Relaxed structures from a DFT study of these cases:
- an O vacancy near the interface of amorphous Al2O3 on amorphous InGaZn4O7
- an O vacancy with 2 N in place of 2 O beside it near the interface of amorphous Al2O3 on amorphous InGaZn4O7

They can include metastable forms and reference structures, such as a clean host or a free molecule. Learned potentials proposed many of the starting structures, and made any amorphous part.

A periodic cell (Al52Ga11In11N2O152Zn44, charge +2), relaxed in r2SCAN:
272
Lattice="11 0 0 0 11 0 0 0 25.5228" pbc="T T T"
Al 3.604 1.344 0.042
Zn 3.539 4.402 0.053
O 8.518 7.697 0.149
Zn 0.543 1.337 0.214
O 5.523 3.947 0.162
Al 10.661 4.572 0.363
Zn 2.179 6.984 0.427
Zn 10.474 7.89 0.448
Zn 5.066 8.628 0.366
Ga 6.628 0.477 0.511
In 7.502 5.77 0.63
O 6.971 9.702 0.556
O 3.19 8.84 0.797
Zn 8.595 2.31 1.407
O 5.99 7.163 1.408
O 2.946 5.587 1.451
O 3.921 1.871 1.703
O 10.4 1.569 1.824
O 6.843 1.368 2.109
O 7.75 4.002 2.066
O 0.865 7.588 2.081
In 7.72 8.419 2.093
In 5.688 3.198 2.248
O 10.826 4.47 2.16
Zn 4.418 6.53 2.36
Zn 1.327 5.693 2.634
O 8.755 6.645 2.64
Zn 2.333 8.891 2.653
Zn 10.707 10.89 2.763
O 9.506 9.384 2.873
O 1.647 10.678 3.019
Ga 3.014 0.953 3.057
Zn 0.315 2.766 3.17
O 4.86 4.884 3.286
Zn 10.43 7.683 3.499
In 8.965 4.819 3.646
O 3.762 7.886 3.64
O 6.897 9.563 3.596
Zn 6.245 0.603 3.817
O 2.132 2.424 3.84
O 4.351 10.991 3.855
O 5.421 2.524 4.365
Zn 5.236 8.951 4.435
O 1.938 5.418 4.497
Ga 8.602 10.004 4.521
In 3.453 3.836 4.606
O 10.186 3.327 4.728
O 10.245 0.137 4.753
Zn 5.69 5.793 4.784
O 0.893 8.327 4.81
O 9.989 6.218 5.121
Zn 2.578 7.281 5.103
O 7.525 5.059 5.229
Zn 0.947 10.27 5.236
O 7.625 0.426 5.274
O 6.267 7.4 5.579
O 8.904 8.581 5.649
Zn 4.229 0.513 5.741
Zn 9.381 1.588 5.767
In 0.389 4.766 5.832
Ga 8.049 6.88 5.867
In 6.395 3.29 6.114
O 4.622 4.686 6.077
O 2.37 0.233 6.22
O 5.07 9.787 6.189
In 10.692 7.826 6.552
O 1.779 3.581 6.858
O 3.208 7.73 6.883
Zn 6.622 10.863 6.856
Zn 1.478 1.671 7.031
O 8.089 2.405 7.007
O 5.314 1.51 7.105
Zn 5.255 8.2 7.247
O 0.666 9.442 7.346
Zn 2.689 9.595 7.44
O 10.643 1.492 7.549
O 0.592 6.147 7.557
O 8.691 6.968 7.686
Zn 4.752 5.184 7.945
O 6.327 4.101 8.171
Zn 9.511 2.835 8.313
Zn 2.37 6.77 8.307
O 6.753 9.789 8.448
O 5.66 6.836 8.541
Zn 10.921 10.789 8.478
Zn 4.092 1.115 8.615
Zn 6.788 2.269 8.657
Ga 2.007 3.798 8.714
Zn 7.409 5.675 8.741
O 3.854 10.211 8.873
O 2.454 2.046 9.075
O 3.239 5.081 9.145
In 8.259 8.555 9.055
O 8.945 4.5 9.18
Zn 10.481 5.66 9.152
O 9.486 10.112 9.656
O 0.6 4.076 9.824
O 8.436 2.048 9.874
O 5.552 1.425 9.961
O 2.56 7.545 10.044
O 1.194 10.656 9.982
Zn 5.832 10.378 10.115
O 7.642 7.12 10.434
Zn 5.635 7.373 10.387
O 10.552 6.969 10.583
In 2.936 9.591 10.676
Ga 8.72 0.512 10.831
Ga 8.452 3.674 10.84
In 1.578 1.455 10.954
Zn 3.578 5.279 11.118
O 6.681 3.936 11.244
Ga 1.221 7.224 11.228
O 4.914 8.998 11.238
Zn 10.774 9.815 11.216
Ga 5.456 2.548 11.387
O 7.314 10.562 11.409
O 10.379 0.79 11.631
O 3.886 3.456 11.79
Zn 0.441 4.454 11.752
O 3.179 0.379 11.9
O 9.514 4.657 11.949
Zn 9.005 7.061 11.878
O 5.021 6.284 11.963
O 1.279 8.848 12.071
O 1.877 5.769 12.332
O 0.93 2.717 12.499
O 9.484 8.904 12.643
Zn 6.475 5.285 12.666
O 8.38 2.085 12.758
Zn 4.886 8.017 12.945
Zn 7.758 9.704 13.037
O 5.558 1.643 13.089
Ga 10.171 2.025 13.111
Al 4.069 0.604 13.381
O 7.98 6.41 13.555
Zn 4.062 3.392 13.674
Zn 0.09 8.78 13.69
Zn 8.868 4.714 13.832
O 3.201 7.77 13.869
Al 2.055 6.473 14.01
Ga 7.142 2.058 14.123
O 6.446 8.529 14.082
O 6.915 4.012 14.192
Zn 1.516 2.065 14.302
O 0.361 6.97 14.325
O 3.293 1.721 14.446
O 10.256 3.612 14.409
O 4.286 10.125 14.371
O 10.912 1.032 14.452
O 7.211 10.889 14.612
O 1.33 9.74 14.893
Al 7.43 7.329 15.009
Al 2.95 9.08 15.009
Al 5.838 9.896 15.262
N 4.384 4.154 15.4
Al 0.223 10.862 15.661
Al 6.267 4.596 15.786
N 2.222 5.96 15.813
O 7.918 1.896 15.889
O 5.24 3.021 15.98
O 6.292 6.375 15.97
O 9.603 10.152 15.953
Al 8.161 0.183 16.096
O 1.438 3.126 16.144
Al 10.701 3.744 16.063
Al 0.476 6.662 16.066
O 8.785 7.455 16.208
Al 2.761 4.307 16.289
O 5.376 0.134 16.612
O 10.396 5.407 16.645
O 3.172 8.452 16.644
O 6.44 8.903 16.638
O 7.703 4.336 16.839
O 0.322 8.168 17.047
O 0.771 0.504 17.117
Al 9.626 8.757 17.054
Al 4.963 1.731 17.201
O 9.96 2.864 17.308
Al 3.322 6.523 17.397
Al 8.079 2.68 17.541
Al 8.777 5.585 17.517
Al 1.558 1.932 17.561
Al 6.292 7.417 17.684
O 7.739 10.962 17.806
O 3.299 1.565 17.853
O 3.108 4.666 17.943
Al 1.871 8.716 17.88
Al 6.099 10.213 18.017
O 6.268 2.466 18.209
O 4.902 6.475 18.272
O 7.661 6.595 18.487
O 2.288 7.188 18.616
O 9.49 9.424 18.686
O 1.146 2.938 18.93
O 2.242 10.101 18.85
O 5.778 8.767 18.991
O 8.803 1.942 19.11
Al 10.232 3.12 19.136
O 9.212 4.656 19.07
O 5.132 0.229 19.307
Al 8.949 0.166 19.265
Al 3.356 0.418 19.276
Al 2.53 4.165 19.56
Al 5.785 3.109 19.759
O 6.436 4.727 20.032
Al 5.15 5.943 19.986
O 3.966 3.052 20.094
O 1.106 5.284 20.059
Al 8.129 5.645 20.116
O 0.72 8.444 20.128
Al 9.992 8.544 20.099
O 10.675 0.271 20.268
Al 1.961 6.961 20.348
O 9.238 7.056 20.417
Al 1.188 10.175 20.448
O 3.546 5.554 20.582
Al 4.966 8.644 20.563
O 7.758 10.781 20.565
O 2.453 0.457 20.807
Al 6.128 0.358 20.917
O 10.537 3.04 20.948
O 3.248 8.324 20.966
O 5.809 7.158 21.116
O 5.94 2.089 21.181
Al 0.556 4.381 21.445
O 5.254 9.99 21.629
Al 10.731 1.44 21.69
O 9.546 9.205 21.676
Al 4.267 2.614 21.86
O 2.186 3.764 22.011
O 8.389 5.536 21.99
O 1.804 6.618 22.136
Al 9.009 7.282 22.176
Al 8.399 10.469 22.249
O 0.948 10.079 22.367
O 9.218 1.123 22.53
Al 3.273 5.326 22.501
Al 2.341 0.328 22.611
O 3.968 1.135 22.778
O 4.7 4.085 22.791
Al 2.945 8.061 22.757
O 1.06 1.632 22.941
O 7.604 7.955 22.948
O 6.813 0.311 22.964
O 10.774 4.799 22.983
Al 5.954 7.215 23.038
O 4.195 6.82 23.113
Al 8.936 4.577 23.339
O 10.421 7.475 23.259
O 7.532 3.377 23.382
Al 10.601 9.298 23.384
Al 5.044 10.544 23.389
Al 7.872 1.658 23.546
O 3.244 9.83 23.487
Al 0.805 6.344 23.679
Al 1.642 3.267 23.782
O 8.94 9.93 23.915
Al 6.022 4.222 23.975
O 2.266 5.079 24.076
O 6.537 5.881 24.145
O 5.729 8.848 24.07
O 1.93 7.842 24.236
Al 7.671 8.858 24.542
O 3.044 2.742 24.741
Al 2.104 9.556 25.022
O 5.03 0.397 25.086
O 0.408 3.166 25.128
O 9.051 4.706 25.128
O 0.28 9.511 25.093
O 7.983 1.47 25.27
O 0.311 6.138 25.433
O 2.154 0.323 25.467

A periodic cell (Al52Ga11In11N2O152Zn44, charge +3, net moment 1 μB), relaxed in r2SCAN:
272
Lattice="11 0 0 0 11 0 0 0 25.5228" pbc="T T T"
O 2.179 0.33 0.105
Al 3.615 1.369 0.095
Zn 3.556 4.399 0.066
Zn 0.552 1.341 0.248
O 5.504 3.892 0.18
O 8.563 7.792 0.223
Al 10.696 4.59 0.375
Zn 2.266 6.979 0.389
Zn 10.529 7.929 0.439
Zn 5.091 8.681 0.43
Ga 6.65 0.549 0.524
O 6.999 9.776 0.639
In 7.571 5.858 0.662
O 3.205 8.853 0.821
Zn 8.621 2.381 1.435
O 2.991 5.61 1.475
O 6.032 7.234 1.494
O 3.946 1.917 1.749
O 10.413 1.604 1.878
O 6.865 1.435 2.139
O 7.739 4.057 2.088
O 0.866 7.635 2.09
O 10.835 4.508 2.175
In 7.749 8.499 2.168
In 5.676 3.236 2.27
Zn 4.466 6.528 2.398
Zn 1.339 5.741 2.6
Zn 2.347 8.911 2.646
O 8.756 6.692 2.659
Zn 10.716 10.946 2.822
O 9.532 9.427 3.017
Ga 3.034 0.978 3.076
O 1.662 10.696 3.12
Zn 0.321 2.827 3.204
O 4.873 4.881 3.376
Zn 10.471 7.7 3.525
In 8.937 4.869 3.666
O 3.789 7.909 3.655
O 6.958 9.64 3.745
Zn 6.33 0.606 3.799
O 2.145 2.465 3.838
O 4.417 10.975 3.784
Zn 5.191 9.04 4.44
O 5.397 2.448 4.488
O 1.9 5.494 4.49
In 3.384 3.908 4.677
Ga 8.688 10.048 4.657
O 10.29 0.232 4.833
O 10.179 3.408 4.76
O 0.909 8.38 4.829
Zn 5.698 5.85 4.87
O 9.914 6.354 5.142
Zn 2.583 7.322 5.105
Zn 1.098 10.377 5.205
O 7.517 5.066 5.271
O 7.69 0.503 5.402
Zn 4.391 0.783 5.611
O 6.357 7.458 5.629
In 0.331 4.903 5.826
Zn 9.418 1.629 5.895
O 8.917 8.725 5.915
Ga 8.142 6.916 5.954
O 2.554 0.465 6.117
In 6.442 3.342 6.14
O 4.616 4.708 6.124
O 4.95 9.849 6.217
In 10.78 8.067 6.642
O 1.772 3.678 6.759
Zn 1.484 1.748 6.94
O 3.311 7.722 6.861
Zn 6.59 10.808 6.883
O 8.206 2.55 7.089
O 5.469 1.506 7.173
O 0.96 9.662 7.21
Zn 2.99 9.708 7.232
Zn 5.354 8.178 7.26
O 10.672 1.522 7.542
O 0.549 6.284 7.538
O 8.665 6.907 7.789
Zn 4.651 5.123 8.019
O 6.261 4.067 8.194
Zn 2.38 6.843 8.269
O 6.611 9.612 8.394
Zn 0.05 10.824 8.46
Zn 4.128 1.201 8.57
Zn 9.703 2.865 8.588
Ga 1.914 3.874 8.623
O 5.58 6.766 8.589
Zn 6.79 2.25 8.675
Zn 7.295 5.703 8.738
O 3.811 10.316 8.917
O 2.544 2.181 9.005
Zn 10.247 5.826 8.991
O 3.112 5.133 9.209
In 8.209 8.587 9.17
O 8.788 4.566 9.262
O 9.961 9.519 9.367
O 0.324 3.978 9.499
O 8.295 2.058 9.921
O 2.262 7.701 9.926
O 5.538 1.367 10.002
Zn 5.68 10.299 10.082
O 1.216 10.956 10.055
O 7.583 7.14 10.517
Zn 5.595 7.285 10.463
In 2.837 9.595 10.663
Ga 8.263 3.736 10.814
O 10.449 6.522 10.817
In 2.002 1.695 11.021
Zn 10.674 10.065 11.127
Ga 1.047 7.283 11.199
O 4.79 8.896 11.239
O 7.334 10.311 11.186
Ga 8.347 0.795 11.282
O 6.527 3.876 11.331
Zn 3.471 5.136 11.263
O 10.172 0.889 11.436
Ga 5.352 2.449 11.456
Zn 0.252 4.479 11.483
O 3.723 3.257 11.821
O 3.289 0.282 11.895
O 1.139 8.973 11.943
O 4.948 6.175 11.994
Zn 8.974 7.241 11.964
O 9.483 3.947 12.114
O 1.742 5.758 12.17
O 0.942 2.796 12.36
O 9.426 9.119 12.548
Zn 6.443 5.244 12.762
O 8.247 1.662 12.965
Ga 10.137 2.088 13.008
Zn 4.722 7.893 12.977
Zn 7.617 9.682 13.03
O 5.505 1.521 13.114
O 8.032 6.32 13.446
Al 4.04 0.458 13.451
Zn 0.073 9.169 13.623
Zn 4.088 3.216 13.898
Al 1.653 6.401 13.864
O 0.074 7.241 13.911
O 2.989 7.563 13.884
Zn 8.931 4.612 14.021
O 0.057 0.783 14.074
O 6.38 8.391 14.051
Zn 1.424 2.207 14.227
O 7.019 3.972 14.222
Ga 6.974 2.019 14.331
O 3.182 1.585 14.425
O 10.375 3.361 14.442
O 4.235 9.92 14.39
O 7.119 10.753 14.692
Al 7.509 7.244 14.912
Al 2.89 8.879 15.028
O 1.354 9.692 15.083
N 4.299 4.617 15.197
Al 5.804 9.7 15.319
N 1.274 5.614 15.474
Al 0.286 0.016 15.616
Al 10.697 6.873 15.616
O 5.537 2.593 15.745
O 8.976 7.859 15.728
Al 6.198 4.434 15.793
O 8.132 1.814 15.885
Al 0.019 4.163 15.859
O 9.644 5.482 15.919
O 6.51 6.243 15.975
O 9.714 10.298 16.014
Al 8.187 0.107 16.06
O 1.661 3.13 16.051
Al 2.651 4.596 16.084
O 3.149 8.106 16.617
O 6.496 8.742 16.68
O 5.26 10.874 16.662
O 0.203 8.018 17.006
Al 9.633 8.854 17.028
O 0.673 0.791 17.052
Al 4.966 1.565 17.056
O 7.479 4.068 17.06
O 10.291 3.7 17.364
Al 1.704 2.05 17.47
Al 7.821 2.401 17.545
Al 8.898 5.022 17.562
Al 3.556 6.634 17.683
Al 6.543 7.218 17.659
O 3.359 1.476 17.818
O 3.057 4.903 17.769
Al 1.738 8.545 17.799
O 7.685 10.951 17.777
Al 6.115 10.053 18.046
O 6.15 2.231 18.278
O 7.987 6.45 18.303
O 5.123 6.397 18.388
O 9.075 1.887 18.736
O 2.375 7.242 18.746
O 9.479 9.433 18.684
O 2.097 10.018 18.68
O 1.324 2.986 18.896
Al 3.308 0.248 19.149
Al 10.399 3.163 19.073
O 5.977 8.638 19.088
Al 9.007 0.166 19.219
O 9.237 4.53 19.319
O 5.06 10.988 19.337
Al 2.558 4.266 19.444
Al 5.746 3.127 19.73
O 3.969 3.208 20.026
O 6.498 4.711 20.062
O 1.154 5.294 20.095
Al 5.236 5.934 20.141
Al 9.939 8.545 20.116
Al 8.191 5.62 20.153
O 0.67 8.394 20.167
O 10.664 0.234 20.259
Al 1.982 6.99 20.432
Al 1.153 10.129 20.396
O 9.107 7.118 20.465
O 7.78 10.937 20.542
O 3.576 5.633 20.606
Al 5.054 8.651 20.617
O 2.462 0.355 20.711
Al 6.083 0.366 20.851
O 10.68 2.956 20.889
O 3.3 8.377 21.017
O 5.853 2.082 21.13
O 5.856 7.156 21.249
Al 0.634 4.312 21.443
Al 10.78 1.392 21.69
O 9.499 9.241 21.69
O 5.363 9.982 21.702
Al 4.186 2.689 21.824
O 2.28 3.739 22.061
O 8.423 5.549 22.06
O 1.847 6.638 22.188
Al 8.983 7.297 22.232
Al 8.394 10.548 22.247
O 0.945 10.086 22.336
Al 2.372 0.31 22.535
O 9.256 1.173 22.546
Al 3.31 5.358 22.552
O 3.958 1.161 22.717
O 4.741 4.124 22.795
Al 2.982 8.108 22.8
O 1.107 1.611 22.939
O 6.847 0.372 23.028
O 10.837 4.754 22.979
Al 5.969 7.245 23.149
O 7.624 7.945 23.08
O 4.208 6.858 23.199
O 10.439 7.496 23.263
O 7.563 3.4 23.422
Al 8.99 4.57 23.365
Al 10.6 9.332 23.374
Al 5.082 10.612 23.409
O 3.252 9.886 23.519
Al 7.923 1.691 23.59
Al 0.82 6.361 23.688
Al 1.657 3.257 23.802
O 8.952 9.987 23.924
Al 6.043 4.226 24.014
O 2.289 5.092 24.114
O 5.751 8.906 24.148
O 6.516 5.894 24.26
O 1.936 7.889 24.26
Al 7.699 8.932 24.598
O 3.044 2.736 24.765
O 5.05 0.46 25.106
O 0.415 3.163 25.148
O 0.293 9.572 25.085
Al 2.117 9.601 25.051
O 9.089 4.745 25.152
O 8.04 1.511 25.317
O 0.347 6.158 25.448

A periodic cell (Al52Ga11In11N2O152Zn44, charge +3, net moment 1 μB), relaxed in r2SCAN:
272
Lattice="11 0 0 0 11 0 0 0 25.5228" pbc="T T T"
Al 3.618 1.341 0.059
Zn 3.554 4.411 0.052
Zn 0.556 1.343 0.198
O 5.553 3.977 0.17
O 8.517 7.676 0.174
Al 10.667 4.578 0.37
Zn 2.201 6.976 0.422
Zn 10.485 7.89 0.425
Zn 5.083 8.638 0.373
Ga 6.652 0.481 0.513
In 7.459 5.752 0.584
O 6.986 9.703 0.575
O 3.209 8.836 0.805
Zn 8.61 2.34 1.399
O 6.011 7.166 1.434
O 2.962 5.587 1.467
O 3.947 1.872 1.723
O 10.418 1.596 1.824
O 6.865 1.387 2.11
O 7.762 4.042 2.072
O 0.889 7.604 2.086
In 7.742 8.424 2.105
O 10.826 4.493 2.176
In 5.705 3.213 2.253
Zn 4.432 6.528 2.368
Zn 1.334 5.715 2.641
Zn 2.358 8.894 2.646
Zn 10.732 10.921 2.746
O 8.809 6.728 2.774
O 9.52 9.435 2.869
Ga 3.027 0.962 3.067
O 1.667 10.677 3.064
Zn 0.323 2.786 3.174
O 4.876 4.89 3.318
Zn 10.456 7.725 3.498
O 6.919 9.601 3.618
In 8.981 4.846 3.657
O 3.788 7.89 3.659
Zn 6.27 0.611 3.807
O 2.142 2.431 3.852
O 4.371 10.998 3.875
O 5.45 2.506 4.372
Zn 5.262 8.946 4.432
O 1.943 5.441 4.516
Ga 8.647 10.02 4.52
In 3.446 3.86 4.609
O 10.189 3.331 4.742
O 10.273 0.164 4.754
Zn 5.688 5.826 4.819
O 0.904 8.327 4.825
Zn 2.599 7.303 5.124
O 7.517 5.075 5.231
O 9.979 6.204 5.214
Zn 0.982 10.283 5.214
O 7.67 0.453 5.288
O 6.282 7.427 5.631
Zn 4.249 0.542 5.744
O 8.926 8.603 5.653
Zn 9.407 1.6 5.774
In 0.398 4.773 5.854
Ga 8.082 6.894 5.873
In 6.415 3.308 6.095
O 4.633 4.675 6.089
O 2.398 0.243 6.229
O 5.104 9.814 6.172
In 10.704 7.836 6.57
O 1.799 3.588 6.858
O 3.268 7.777 6.904
Zn 6.653 10.884 6.859
Zn 1.495 1.679 7.03
O 8.096 2.409 7.013
O 5.344 1.505 7.117
Zn 5.313 8.283 7.309
O 0.666 9.47 7.343
O 10.646 1.508 7.519
Zn 2.658 9.616 7.472
O 0.639 6.171 7.576
O 8.704 7.007 7.706
Zn 4.768 5.177 7.949
O 6.368 4.12 8.157
Zn 9.545 2.846 8.327
Zn 2.413 6.783 8.309
O 6.692 9.682 8.397
O 5.656 6.831 8.534
Zn 10.914 10.812 8.482
Zn 4.101 1.117 8.626
Zn 6.802 2.284 8.661
Ga 2.025 3.804 8.715
Zn 7.436 5.712 8.731
O 3.876 10.205 8.875
O 2.466 2.047 9.068
O 3.261 5.082 9.149
In 8.291 8.581 9.101
O 8.964 4.523 9.154
Zn 10.511 5.676 9.151
O 9.476 10.165 9.655
O 0.602 4.067 9.809
O 8.446 2.066 9.869
O 5.576 1.419 9.952
O 2.559 7.551 10.049
O 1.215 10.665 9.96
Zn 5.825 10.361 10.105
O 7.644 7.114 10.431
Zn 5.639 7.355 10.397
O 10.543 6.96 10.602
In 2.938 9.585 10.69
Ga 8.457 3.708 10.805
Ga 8.707 0.582 10.923
In 1.593 1.461 10.962
Zn 3.58 5.27 11.135
O 6.691 3.929 11.236
Ga 1.218 7.231 11.234
O 4.92 8.983 11.232
Zn 10.773 9.848 11.209
Ga 5.468 2.537 11.39
O 7.328 10.514 11.363
O 10.422 0.826 11.608
Zn 0.461 4.445 11.744
O 3.897 3.442 11.782
O 3.198 0.375 11.888
Zn 9.001 7.09 11.893
O 9.533 4.591 11.96
O 5.034 6.272 11.964
O 1.268 8.865 12.057
O 1.883 5.77 12.319
O 0.966 2.727 12.514
O 9.486 8.931 12.631
O 8.389 1.957 12.741
Zn 6.48 5.265 12.678
Zn 4.891 8.007 12.952
Zn 7.746 9.705 13.036
O 5.574 1.619 13.074
Ga 10.19 2.045 13.116
Al 4.084 0.589 13.376
O 7.992 6.409 13.542
Zn 4.062 3.38 13.67
Zn 0.088 8.781 13.689
Zn 8.886 4.731 13.842
O 3.194 7.768 13.85
Al 2.055 6.467 14.006
Ga 7.155 2.025 14.121
O 6.451 8.519 14.075
O 6.943 3.985 14.18
Zn 1.534 2.038 14.315
O 0.359 6.963 14.31
O 10.928 1.015 14.432
O 3.314 1.707 14.439
O 10.236 3.584 14.413
O 4.292 10.108 14.363
O 7.21 10.877 14.611
O 1.333 9.73 14.888
Al 7.441 7.326 15.009
Al 2.951 9.07 15.007
Al 5.837 9.884 15.267
N 4.396 4.145 15.391
Al 0.228 10.856 15.658
Al 6.285 4.577 15.779
N 2.223 5.955 15.804
O 7.928 1.88 15.885
O 5.25 3.009 15.97
O 6.31 6.356 15.958
O 9.611 10.149 15.951
Al 8.164 0.167 16.098
O 1.446 3.119 16.136
Al 10.706 3.728 16.064
Al 0.473 6.657 16.058
O 8.802 7.463 16.186
Al 2.769 4.304 16.28
O 5.38 0.122 16.611
O 10.396 5.394 16.631
O 3.18 8.441 16.639
O 6.447 8.888 16.634
O 7.714 4.316 16.839
O 0.33 8.159 17.043
O 0.785 0.502 17.107
Al 9.636 8.752 17.054
Al 4.971 1.723 17.198
O 9.968 2.851 17.313
Al 3.331 6.519 17.396
Al 8.086 2.66 17.543
Al 8.789 5.557 17.525
Al 1.568 1.928 17.56
Al 6.306 7.405 17.684
O 7.744 10.953 17.808
O 3.309 1.56 17.851
O 3.114 4.664 17.934
Al 1.878 8.709 17.878
Al 6.105 10.202 18.018
O 6.274 2.457 18.207
O 4.914 6.465 18.267
O 7.68 6.585 18.478
O 2.3 7.183 18.617
O 9.5 9.419 18.687
O 2.247 10.095 18.849
O 1.155 2.935 18.927
O 5.789 8.756 18.991
O 8.81 1.932 19.114
Al 10.242 3.106 19.142
O 9.226 4.646 19.078
O 5.138 0.216 19.307
Al 8.957 0.157 19.27
Al 3.362 0.412 19.273
Al 2.539 4.165 19.551
Al 5.793 3.106 19.757
O 6.447 4.724 20.033
Al 5.16 5.941 19.986
O 3.972 3.054 20.089
O 1.119 5.277 20.065
Al 8.142 5.639 20.12
O 0.727 8.436 20.131
Al 9.999 8.541 20.103
O 10.686 0.262 20.274
Al 1.97 6.957 20.349
O 9.238 7.056 20.422
Al 1.199 10.168 20.448
O 3.556 5.554 20.583
Al 4.973 8.645 20.563
O 7.766 10.774 20.572
O 2.464 0.455 20.807
Al 6.135 0.353 20.911
O 10.552 3.028 20.955
O 3.254 8.329 20.969
O 5.817 7.158 21.116
O 5.942 2.082 21.18
Al 0.572 4.37 21.449
O 5.265 9.987 21.636
Al 10.746 1.427 21.698
O 9.557 9.2 21.685
Al 4.265 2.612 21.854
O 2.201 3.757 22.025
O 8.405 5.529 21.995
O 1.813 6.617 22.141
Al 9.02 7.277 22.182
Al 8.405 10.461 22.257
O 0.963 10.073 22.369
O 9.232 1.112 22.539
Al 3.284 5.328 22.5
Al 2.355 0.324 22.609
O 3.976 1.136 22.787
O 4.705 4.08 22.79
Al 2.951 8.065 22.759
O 6.824 0.309 22.978
O 1.072 1.623 22.961
O 10.793 4.793 22.989
Al 5.959 7.221 23.029
O 7.615 7.948 22.958
O 4.203 6.826 23.115
Al 8.957 4.567 23.337
O 10.428 7.471 23.273
O 7.545 3.373 23.383
Al 10.612 9.298 23.382
Al 5.057 10.551 23.394
Al 7.887 1.654 23.548
O 3.254 9.835 23.5
Al 0.816 6.342 23.681
Al 1.659 3.268 23.792
O 8.948 9.921 23.927
Al 6.031 4.214 23.958
O 2.284 5.082 24.086
O 6.532 5.878 24.128
O 5.745 8.85 24.082
O 1.94 7.845 24.244
Al 7.679 8.85 24.55
O 3.057 2.742 24.764
Al 2.117 9.557 25.03
O 5.047 0.401 25.1
O 0.422 3.177 25.139
O 9.057 4.707 25.131
O 0.291 9.516 25.096
O 8.004 1.476 25.276
O 0.326 6.14 25.443
O 2.169 0.317 25.514
